Relaxed structures from a DFT study of SiH3 adsorbed on α-cristobalite SiO2(101) with 4.9 single silanols per nm²

They can include metastable forms and reference structures, such as a clean host or a free molecule. Learned potentials proposed many of the starting structures, and made any amorphous part.

A slab (H19O64Si33, net moment 1 μB), relaxed in r2SCAN+rVV10 with the first 40 atoms held:
116
Lattice="12.8567 0 0 -2.0524 12.6918 0 0 0 25" pbc="T T F"
H 7.08 2.814 5
H 3.353 5.987 5
H -0.375 9.16 5
H 8.755 12.333 5
H 1.73 0.184 5.474
H 10.859 3.357 5.474
H 7.132 6.53 5.474
H 3.405 9.703 5.474
O 5.86 1.102 6.332
O 2.133 4.275 6.332
O 11.262 7.448 6.332
O 7.535 10.621 6.332
Si 6.589 2.542 6.355
Si 2.862 5.715 6.355
Si -0.866 8.888 6.355
Si 8.264 12.061 6.355
Si 2.254 0.294 6.843
O 9.267 0.518 6.773
Si 11.383 3.467 6.843
O 5.539 3.691 6.773
Si 7.656 6.64 6.843
O 1.812 6.864 6.773
Si 3.929 9.813 6.843
O 10.941 10.037 6.773
O 0 2.816 6.898
O 9.129 5.989 6.898
O 5.402 9.162 6.898
O 1.675 12.335 6.898
Si 5.232 0.017 7.345
O 2.383 1.84 7.29
Si 1.505 3.19 7.345
O 11.512 5.013 7.29
Si 10.634 6.363 7.345
O 7.785 8.186 7.29
Si 6.907 9.536 7.345
O 4.058 11.358 7.29
O 7.806 2.577 7.414
O 4.078 5.75 7.414
O 0.351 8.923 7.414
O 9.48 12.096 7.414
Si 9.106 1.718 7.854
O 10.407 2.675 7.864
Si 5.378 4.892 7.853
O 6.679 5.848 7.863
Si 1.651 8.065 7.851
O 2.953 9.02 7.864
Si 10.78 11.238 7.853
O -0.775 12.194 7.863
O 5.248 0.659 8.824
O 1.519 3.831 8.825
O 10.651 7.005 8.824
O 6.925 10.179 8.823
O 1.456 7.493 9.349
O 8.917 1.145 9.353
O 5.188 4.318 9.352
O 10.592 10.662 9.352
O 0.05 2.185 10.25
O 9.18 5.357 10.244
O 5.461 8.529 10.245
O 1.723 11.704 10.244
Si 4.567 0.426 10.263
Si 0.841 3.598 10.266
Si 9.971 6.771 10.263
Si 6.247 9.946 10.264
O 3.555 1.64 10.591
O -0.17 4.814 10.595
O 8.959 7.986 10.589
O 5.233 11.159 10.591
Si 9.38 1.363 10.891
Si 5.653 4.534 10.89
Si 1.927 7.714 10.884
Si 11.055 10.88 10.89
O 7.124 3.929 11.149
O 3.398 7.107 11.131
O 10.849 0.756 11.154
O -0.331 10.274 11.152
O 9.497 2.931 11.257
O 5.769 6.102 11.257
O 2.045 9.28 11.252
O -1.685 12.449 11.252
O 5.726 0.446 11.392
Si 12.397 1.136 11.385
O 2.001 3.621 11.394
Si 8.67 4.311 11.381
O 11.129 6.792 11.394
Si 4.944 7.482 11.377
O 7.405 9.968 11.394
Si 1.215 10.658 11.382
Si 3.324 2.757 11.744
Si -0.402 5.935 11.743
Si 8.727 9.103 11.743
Si 4.998 12.276 11.743
O 8.319 0.583 11.833
O 4.596 3.751 11.833
O 0.869 6.932 11.828
O 9.997 10.099 11.834
O 8.902 4.991 12.844
O 5.171 8.158 12.845
O 1.451 11.335 12.845
O -0.224 1.806 12.851
H 0.682 1.766 13.186
O 2.972 2.032 13.159
H 9.804 4.938 13.19
O -0.747 5.226 13.168
H 6.074 8.107 13.188
O 8.374 8.375 13.157
H 2.356 11.286 13.184
O 4.645 11.551 13.157
H 3.373 1.175 13.338
H 8.775 7.518 13.334
H 5.05 10.696 13.339
H -0.303 4.401 13.385
H 3.1 5.607 13.64
H 2.334 7.847 14.292
Si 2.717 6.495 14.764
H 3.791 6.563 15.785

A slab (H19O64Si33, net moment 1 μB), relaxed in r2SCAN+rVV10 with the first 40 atoms held:
116
Lattice="12.8567 0 0 -2.0524 12.6918 0 0 0 25" pbc="T T F"
H 7.08 2.814 5
H 3.353 5.987 5
H -0.375 9.16 5
H 8.755 12.333 5
H 1.73 0.184 5.474
H 10.859 3.357 5.474
H 7.132 6.53 5.474
H 3.405 9.703 5.474
O 5.86 1.102 6.332
O 2.133 4.275 6.332
O 11.262 7.448 6.332
O 7.535 10.621 6.332
Si 6.589 2.542 6.355
Si 2.862 5.715 6.355
Si -0.866 8.888 6.355
Si 8.264 12.061 6.355
Si 2.254 0.294 6.843
O 9.267 0.518 6.773
Si 11.383 3.467 6.843
O 5.539 3.691 6.773
Si 7.656 6.64 6.843
O 1.812 6.864 6.773
Si 3.929 9.813 6.843
O 10.941 10.037 6.773
O 0 2.816 6.898
O 9.129 5.989 6.898
O 5.402 9.162 6.898
O 1.675 12.335 6.898
Si 5.232 0.017 7.345
O 2.383 1.84 7.29
Si 1.505 3.19 7.345
O 11.512 5.013 7.29
Si 10.634 6.363 7.345
O 7.785 8.186 7.29
Si 6.907 9.536 7.345
O 4.058 11.358 7.29
O 7.806 2.577 7.414
O 4.078 5.75 7.414
O 0.351 8.923 7.414
O 9.48 12.096 7.414
Si 9.106 1.719 7.854
O 10.407 2.675 7.864
Si 5.379 4.893 7.852
O 6.68 5.848 7.863
Si 1.651 8.064 7.852
O 2.952 9.021 7.863
Si 10.779 11.237 7.853
O -0.775 12.193 7.863
O 5.232 0.649 8.832
O 1.52 3.835 8.821
O 10.653 7.009 8.822
O 6.935 10.182 8.82
O 1.463 7.481 9.347
O 10.58 10.661 9.349
O 8.919 1.148 9.354
O 5.195 4.327 9.355
O 0.055 2.183 10.245
O 9.187 5.359 10.242
O 5.441 8.543 10.224
Si 4.567 0.434 10.285
Si 0.838 3.602 10.259
Si 9.974 6.776 10.261
Si 6.244 9.95 10.252
O 1.709 11.721 10.288
O 3.578 1.666 10.623
O -0.179 4.814 10.583
O 8.957 7.987 10.587
O 5.238 11.172 10.566
Si 9.385 1.367 10.892
Si 5.663 4.56 10.889
Si 1.926 7.707 10.884
Si 11.048 10.876 10.886
O 3.398 7.105 11.149
O -0.344 10.254 11.134
O 10.855 0.762 11.154
O 7.128 3.946 11.159
O 5.784 6.13 11.247
O 2.041 9.277 11.236
O -1.684 12.444 11.248
O 9.498 2.935 11.258
O 5.737 0.442 11.406
Si 12.405 1.134 11.381
O 1.996 3.635 11.386
Si 8.678 4.318 11.384
O 11.131 6.798 11.392
Si 4.942 7.501 11.369
O 7.392 9.961 11.391
Si 1.197 10.645 11.395
Si -0.404 5.931 11.738
Si 8.719 9.102 11.74
Si 5.012 12.271 11.736
O 8.326 0.586 11.835
Si 3.329 2.8 11.757
O 4.6 3.796 11.841
O 0.869 6.924 11.829
O 9.984 10.104 11.833
O -0.209 1.809 12.845
O 8.919 4.999 12.845
O 5.18 8.197 12.826
O 1.387 11.265 12.884
O 4.703 11.509 13.143
H 0.693 1.748 13.188
O 2.958 2.133 13.192
H 9.828 4.96 13.175
O -0.757 5.203 13.151
H 6.084 8.145 13.165
O 8.365 8.371 13.152
H 5.025 10.605 13.243
H 2.284 11.266 13.24
H -0.348 4.35 13.332
H 8.758 7.508 13.322
H 3.577 1.511 13.588
H 5.271 1.049 14.423
H 2.921 11.647 15.636
Si 5.579 0.309 15.678
H 7.041 0.267 15.904

A slab (H19O64Si33, net moment 1 μB), relaxed in r2SCAN+rVV10 with the first 40 atoms held:
116
Lattice="12.8567 0 0 -2.0524 12.6918 0 0 0 25" pbc="T T F"
H 7.08 2.814 5
H 3.353 5.987 5
H -0.375 9.16 5
H 8.755 12.333 5
H 1.73 0.184 5.474
H 10.859 3.357 5.474
H 7.132 6.53 5.474
H 3.405 9.703 5.474
O 5.86 1.102 6.332
O 2.133 4.275 6.332
O 11.262 7.448 6.332
O 7.535 10.621 6.332
Si 6.589 2.542 6.355
Si 2.862 5.715 6.355
Si -0.866 8.888 6.355
Si 8.264 12.061 6.355
Si 2.254 0.294 6.843
O 9.267 0.518 6.773
Si 11.383 3.467 6.843
O 5.539 3.691 6.773
Si 7.656 6.64 6.843
O 1.812 6.864 6.773
Si 3.929 9.813 6.843
O 10.941 10.037 6.773
O 0 2.816 6.898
O 9.129 5.989 6.898
O 5.402 9.162 6.898
O 1.675 12.335 6.898
Si 5.232 0.017 7.345
O 2.383 1.84 7.29
Si 1.505 3.19 7.345
O 11.512 5.013 7.29
Si 10.634 6.363 7.345
O 7.785 8.186 7.29
Si 6.907 9.536 7.345
O 4.058 11.358 7.29
O 7.806 2.577 7.414
O 4.078 5.75 7.414
O 0.351 8.923 7.414
O 9.48 12.096 7.414
Si 9.105 1.718 7.853
O 10.407 2.675 7.864
Si 5.378 4.893 7.851
O 6.68 5.848 7.864
Si 1.651 8.064 7.853
O 2.952 9.021 7.863
Si 10.78 11.238 7.854
O -0.775 12.194 7.863
O 5.245 0.657 8.825
O 1.522 3.832 8.824
O 10.652 7.006 8.823
O 6.922 10.178 8.824
O 5.184 4.32 9.35
O 8.916 1.145 9.352
O 1.462 7.487 9.351
O 10.591 10.665 9.353
O 0.054 2.182 10.243
O 9.19 5.355 10.245
O 5.451 8.53 10.243
Si 4.568 0.424 10.267
Si 0.842 3.597 10.262
Si 9.975 6.772 10.264
Si 6.242 9.944 10.263
O 1.725 11.703 10.252
O 3.558 1.64 10.598
O -0.171 4.811 10.589
O 8.96 7.984 10.591
O 5.23 11.157 10.592
Si 9.381 1.36 10.89
Si 5.655 4.541 10.884
Si 1.926 7.706 10.889
Si 11.055 10.881 10.892
O 10.852 0.756 11.148
O 7.126 3.934 11.132
O 3.397 7.099 11.15
O -0.332 10.273 11.152
O 9.497 2.928 11.259
O 5.774 6.107 11.253
O 2.043 9.274 11.251
O -1.684 12.449 11.258
O 5.73 0.448 11.394
Si 12.399 1.137 11.381
O 2 3.62 11.393
Si 8.672 4.309 11.378
O 11.133 6.795 11.394
Si 4.943 7.484 11.381
O 7.401 9.963 11.392
Si 1.215 10.652 11.386
Si 3.326 2.764 11.744
Si -0.402 5.928 11.743
Si 8.725 9.102 11.743
Si 4.999 12.275 11.745
O 8.326 0.575 11.832
O 4.598 3.759 11.829
O 0.869 6.923 11.833
O 9.994 10.1 11.833
O -0.226 1.819 12.843
O 8.9 4.985 12.845
O 5.177 8.163 12.844
O 1.449 11.319 12.853
H 0.676 1.764 13.19
O 2.977 2.06 13.17
H 9.803 4.936 13.187
O -0.756 5.2 13.156
H 6.081 8.114 13.184
O 8.373 8.376 13.157
H 2.356 11.282 13.187
O 4.648 11.552 13.161
H -0.357 4.341 13.332
H 8.773 7.519 13.336
H 5.048 10.694 13.339
H 3.437 1.248 13.404
H 6.838 2.401 13.613
H 6.066 4.625 14.314
Si 6.42 3.253 14.752
H 7.457 3.275 15.813

A slab (H19O64Si33, net moment 1 μB), relaxed in r2SCAN+rVV10 with the first 40 atoms held:
116
Lattice="12.8567 0 0 -2.0524 12.6918 0 0 0 25" pbc="T T F"
H 7.08 2.814 5
H 3.353 5.987 5
H -0.375 9.16 5
H 8.755 12.333 5
H 1.73 0.184 5.474
H 10.859 3.357 5.474
H 7.132 6.53 5.474
H 3.405 9.703 5.474
O 5.86 1.102 6.332
O 2.133 4.275 6.332
O 11.262 7.448 6.332
O 7.535 10.621 6.332
Si 6.589 2.542 6.355
Si 2.862 5.715 6.355
Si -0.866 8.888 6.355
Si 8.264 12.061 6.355
Si 2.254 0.294 6.843
O 9.267 0.518 6.773
Si 11.383 3.467 6.843
O 5.539 3.691 6.773
Si 7.656 6.64 6.843
O 1.812 6.864 6.773
Si 3.929 9.813 6.843
O 10.941 10.037 6.773
O 0 2.816 6.898
O 9.129 5.989 6.898
O 5.402 9.162 6.898
O 1.675 12.335 6.898
Si 5.232 0.017 7.345
O 2.383 1.84 7.29
Si 1.505 3.19 7.345
O 11.512 5.013 7.29
Si 10.634 6.363 7.345
O 7.785 8.186 7.29
Si 6.907 9.536 7.345
O 4.058 11.358 7.29
O 7.806 2.577 7.414
O 4.078 5.75 7.414
O 0.351 8.923 7.414
O 9.48 12.096 7.414
Si 9.1 1.718 7.849
O 10.409 2.668 7.866
Si 5.38 4.893 7.853
O 6.681 5.85 7.862
Si 1.651 8.066 7.854
O 2.953 9.02 7.863
Si 10.779 11.239 7.855
O -0.775 12.193 7.864
O 5.248 0.66 8.823
O 1.528 3.796 8.841
O 10.663 7.003 8.824
O 6.941 10.179 8.821
O 8.855 1.147 9.339
O 5.207 4.326 9.354
O 1.461 7.502 9.358
O 10.582 10.684 9.362
O 9.243 5.297 10.225
O 5.476 8.502 10.21
O 1.732 11.686 10.228
Si 4.579 0.408 10.264
O 0.06 2.17 10.302
Si 0.883 3.568 10.299
Si 9.998 6.731 10.263
Si 6.261 9.917 10.254
O 3.57 1.616 10.616
O -0.121 4.794 10.615
O 8.959 7.921 10.602
O 5.238 11.117 10.589
Si 9.358 1.319 10.866
Si 5.679 4.54 10.891
Si 1.936 7.713 10.894
Si 11.043 10.864 10.905
O 10.827 0.67 11.017
O 7.153 3.932 11.144
O 3.409 7.106 11.136
O -0.333 10.272 11.135
O 9.506 2.875 11.277
O 5.793 6.106 11.271
O 2.045 9.279 11.277
O -1.725 12.419 11.345
O 5.743 0.404 11.385
Si 12.34 1.104 11.372
O 2.038 3.575 11.426
Si 8.708 4.277 11.375
O 11.157 6.766 11.391
Si 4.957 7.481 11.366
O 7.417 9.922 11.387
Si 1.211 10.657 11.374
Si 8.73 9.047 11.745
Si 5.004 12.227 11.747
O 8.331 0.53 11.835
Si 3.379 2.731 11.784
O 4.621 3.766 11.827
Si -0.371 5.917 11.755
O 0.888 6.927 11.844
O 10.003 10.042 11.835
O 12.469 1.847 12.818
O 8.959 4.985 12.823
O 5.182 8.198 12.816
O 1.415 11.364 12.83
O 3.218 2.028 13.229
H 9.866 4.937 13.157
O -0.721 5.198 13.174
H 6.081 8.139 13.17
O 8.378 8.326 13.162
H 2.316 11.351 13.181
O 4.667 11.483 13.155
H 3.206 1.066 13.257
H 8.73 7.441 13.307
H 4.963 10.569 13.251
H -0.281 4.362 13.362
H 12.445 1.306 13.61
H 6.047 1.585 13.941
H 6.395 3.971 14.401
H 8.287 2.411 14.483
Si 6.829 2.586 14.701

A slab (H19O64Si33, net moment 1 μB), relaxed in r2SCAN+rVV10 with the first 40 atoms held:
116
Lattice="12.8567 0 0 -2.0524 12.6918 0 0 0 25" pbc="T T F"
H 7.08 2.814 5
H 3.353 5.987 5
H -0.375 9.16 5
H 8.755 12.333 5
H 1.73 0.184 5.474
H 10.859 3.357 5.474
H 7.132 6.53 5.474
H 3.405 9.703 5.474
O 5.86 1.102 6.332
O 2.133 4.275 6.332
O 11.262 7.448 6.332
O 7.535 10.621 6.332
Si 6.589 2.542 6.355
Si 2.862 5.715 6.355
Si -0.866 8.888 6.355
Si 8.264 12.061 6.355
Si 2.254 0.294 6.843
O 9.267 0.518 6.773
Si 11.383 3.467 6.843
O 5.539 3.691 6.773
Si 7.656 6.64 6.843
O 1.812 6.864 6.773
Si 3.929 9.813 6.843
O 10.941 10.037 6.773
O 0 2.816 6.898
O 9.129 5.989 6.898
O 5.402 9.162 6.898
O 1.675 12.335 6.898
Si 5.232 0.017 7.345
O 2.383 1.84 7.29
Si 1.505 3.19 7.345
O 11.512 5.013 7.29
Si 10.634 6.363 7.345
O 7.785 8.186 7.29
Si 6.907 9.536 7.345
O 4.058 11.358 7.29
O 7.806 2.577 7.414
O 4.078 5.75 7.414
O 0.351 8.923 7.414
O 9.48 12.096 7.414
Si 9.105 1.718 7.854
O 10.407 2.674 7.864
Si 5.378 4.892 7.854
O 6.68 5.847 7.864
Si 1.651 8.066 7.853
O 2.953 9.021 7.863
Si 10.779 11.238 7.853
O -0.775 12.193 7.864
O 5.25 0.656 8.824
O 1.521 3.831 8.824
O 10.651 7.002 8.825
O 6.923 10.178 8.823
O 8.914 1.147 9.353
O 5.184 4.319 9.352
O 1.464 7.503 9.357
O 10.582 10.667 9.352
O 0.054 2.172 10.237
O 9.176 5.349 10.238
O 5.455 8.522 10.238
O 1.729 11.691 10.237
Si 4.57 0.416 10.262
Si 0.84 3.588 10.261
Si 9.969 6.762 10.262
Si 6.243 9.938 10.261
O 3.554 1.628 10.588
O -0.178 4.797 10.591
O 8.957 7.977 10.588
O 5.228 11.15 10.591
Si 9.374 1.361 10.893
Si 5.645 4.532 10.892
Si 1.921 7.712 10.898
Si 11.047 10.879 10.891
O -0.338 10.273 11.139
O 10.846 0.758 11.152
O 7.116 3.928 11.15
O 3.393 7.11 11.159
O 9.489 2.928 11.265
O 5.761 6.099 11.264
O 2.032 9.277 11.288
O -1.693 12.444 11.268
O 5.727 0.438 11.393
Si 12.394 1.136 11.381
O 1.997 3.609 11.392
Si 8.663 4.309 11.38
O 11.124 6.778 11.395
Si 4.943 7.485 11.383
O 7.402 9.958 11.391
Si 1.206 10.661 11.382
Si 3.32 2.744 11.742
Si -0.407 5.917 11.742
Si 8.723 9.094 11.741
Si 4.997 12.265 11.747
O 8.317 0.574 11.833
O 4.587 3.746 11.832
O 0.86 6.917 11.824
O 9.993 10.091 11.834
O -0.228 1.828 12.838
O 8.895 4.999 12.839
O 5.191 8.173 12.84
O 1.423 11.372 12.834
H 0.677 1.781 13.178
O 2.972 2.011 13.154
H 9.797 4.948 13.184
O -0.744 5.193 13.161
H 6.101 8.135 13.167
O 8.369 8.364 13.154
H 2.303 11.271 13.221
O 4.655 11.539 13.162
H 3.339 1.133 13.303
H -0.373 4.318 13.316
H 8.753 7.496 13.32
H 5.01 10.657 13.314
H 2.633 7.163 14.274
H 0.697 8.661 14.469
H 2.961 9.533 14.803
Si 2.067 8.355 14.946
